Relaxed structures: TaPt2

Films of TaPt2 were cut with (001), (010) or (110) faces. Each has the bulk's composition, and bare surfaces. Indices refer to the conventional cell of the ordered crystal (Immm). On the cubic axes of the simpler crystal in which Ta and Pt aren't told apart, (001) is of the type {110}, (010) is of the type {100} and (110) is of the type {111}. The in-plane lattice was held at the bulk's, and all atoms relaxed.

TaPt2 (Immm), relaxed in r2SCAN+SOC:
{"group": "Immm", "cell": {"a": 2.83, "b": 3.922, "c": 8.519}, "sites": [["Pt", "4i", 0, 0, 0.3364], ["Ta", "2a", 0, 0, 0]]}

The (001) surface of TaPt2 (Immm), 12.7 Å film, relaxed in r2SCAN:
9
Lattice="3.9282 0 0 0 2.8269 0 0 0 24.2546" pbc="T T F"
Pt 0 0 6.515
Ta 1.964 1.413 7.882
Pt 0 0 9.3
Pt 1.964 1.413 10.735
Ta 0 0 12.127
Pt 1.964 1.413 13.52
Pt 0 0 14.955
Ta 1.964 1.413 16.373
Pt 0 0 17.739

The (001) surface of TaPt2 (Immm), 12.7 Å film, relaxed in PBEsol:
9
Lattice="3.922 0 0 0 2.8089 0 0 0 24.2546" pbc="T T F"
Pt 0 0 6.556
Ta 1.961 1.404 7.905
Pt 0 0 9.321
Pt 1.961 1.404 10.741
Ta 0 0 12.127
Pt 1.961 1.404 13.514
Pt 0 0 14.934
Ta 1.961 1.404 16.349
Pt 0 0 17.699

The (001) surface of TaPt2 (Immm), 12.7 Å film, relaxed in r2SCAN+SOC:
9
Lattice="3.922 0 0 0 2.8302 0 0 0 24.2546" pbc="T T F"
Pt 0 0 6.521
Ta 1.961 1.415 7.883
Pt 0 0 9.302
Pt 1.961 1.415 10.735
Ta 0 0 12.127
Pt 1.961 1.415 13.519
Pt 0 0 14.952
Ta 1.961 1.415 16.371
Pt 0 0 17.734

The (010) surface of TaPt2 (Immm), 9.8 Å film, relaxed in r2SCAN:
15
Lattice="8.5315 0 0 0 2.8269 0 0 0 20.8111" pbc="T T F"
Pt 1.452 1.413 6.482
Pt 7.08 1.413 6.482
Ta 4.266 1.413 6.635
Ta 0 0 8.357
Pt 2.871 0 8.476
Pt 5.661 0 8.476
Pt 1.373 1.413 10.406
Ta 4.266 1.413 10.406
Pt 7.159 1.413 10.406
Pt 2.871 0 12.335
Pt 5.661 0 12.335
Ta 0 0 12.455
Ta 4.266 1.413 14.177
Pt 1.452 1.413 14.329
Pt 7.08 1.413 14.329

The (010) surface of TaPt2 (Immm), 9.8 Å film, relaxed in PBEsol:
15
Lattice="8.4726 0 0 0 2.8089 0 0 0 20.8111" pbc="T T F"
Pt 1.441 1.404 6.492
Pt 7.031 1.404 6.492
Ta 4.236 1.404 6.63
Ta 0 0 8.367
Pt 2.85 0 8.474
Pt 5.623 0 8.474
Pt 1.368 1.404 10.406
Ta 4.236 1.404 10.406
Pt 7.104 1.404 10.406
Pt 2.85 0 12.338
Pt 5.623 0 12.338
Ta 0 0 12.444
Ta 4.236 1.404 14.182
Pt 1.441 1.404 14.319
Pt 7.031 1.404 14.319

The (010) surface of TaPt2 (Immm), 9.8 Å film, relaxed in r2SCAN+SOC:
15
Lattice="8.5191 0 0 0 2.8302 0 0 0 20.8111" pbc="T T F"
Pt 1.444 1.415 6.496
Pt 7.075 1.415 6.496
Ta 4.26 1.415 6.634
Ta 0 0 8.367
Pt 2.866 0 8.472
Pt 5.653 0 8.472
Pt 1.374 1.415 10.406
Ta 4.26 1.415 10.406
Pt 7.145 1.415 10.406
Pt 2.866 0 12.339
Pt 5.653 0 12.339
Ta 0 0 12.444
Ta 4.26 1.415 14.177
Pt 1.444 1.415 14.315
Pt 7.075 1.415 14.315

The (110) surface of TaPt2 (Immm), 11.4 Å film, relaxed in r2SCAN:
15
Lattice="4.8397 0 0 -2.4198 4.2657 0 0 0 22.147" pbc="T T F"
Ta 0.133 0 6.409
Pt 2.552 1.364 6.381
Pt 0.132 2.902 6.381
Ta 2.555 0 8.669
Pt 0.135 1.361 8.694
Pt 2.555 2.904 8.694
Ta 0.138 0 11.073
Pt 2.558 1.373 11.073
Pt 0.138 2.893 11.073
Ta 2.56 0 13.478
Pt 0.14 1.361 13.453
Pt 2.56 2.904 13.453
Ta 0.143 0 15.738
Pt 2.563 1.364 15.766
Pt 0.143 2.902 15.766

The (110) surface of TaPt2 (Immm), 11.4 Å film, relaxed in PBEsol:
15
Lattice="4.824 0 0 -2.412 4.2363 0 0 0 22.147" pbc="T T F"
Ta 0.13 0 6.423
Pt 2.541 1.359 6.398
Pt 0.129 2.877 6.398
Ta 2.546 0 8.681
Pt 0.134 1.358 8.703
Pt 2.546 2.878 8.703
Ta 0.137 0 11.073
Pt 2.549 1.369 11.073
Pt 0.137 2.867 11.073
Pt 0.14 1.358 13.444
Pt 2.552 2.878 13.444
Ta 2.552 0 13.466
Ta 0.145 0 15.724
Pt 2.557 1.359 15.749
Pt 0.145 2.877 15.749

The (110) surface of TaPt2 (Immm), 11.4 Å film, relaxed in r2SCAN+SOC:
15
Lattice="4.8366 0 0 -2.4183 4.2595 0 0 0 22.147" pbc="T T F"
Ta 0.134 0 6.411
Pt 2.552 1.364 6.38
Pt 0.134 2.896 6.38
Ta 2.554 0 8.67
Pt 0.135 1.363 8.694
Pt 2.554 2.897 8.694
Ta 0.138 0 11.073
Pt 2.556 1.373 11.073
Pt 0.138 2.886 11.073
Ta 2.558 0 13.477
Pt 0.14 1.363 13.453
Pt 2.558 2.897 13.453
Ta 0.141 0 15.736
Pt 2.56 1.364 15.767
Pt 0.142 2.896 15.767
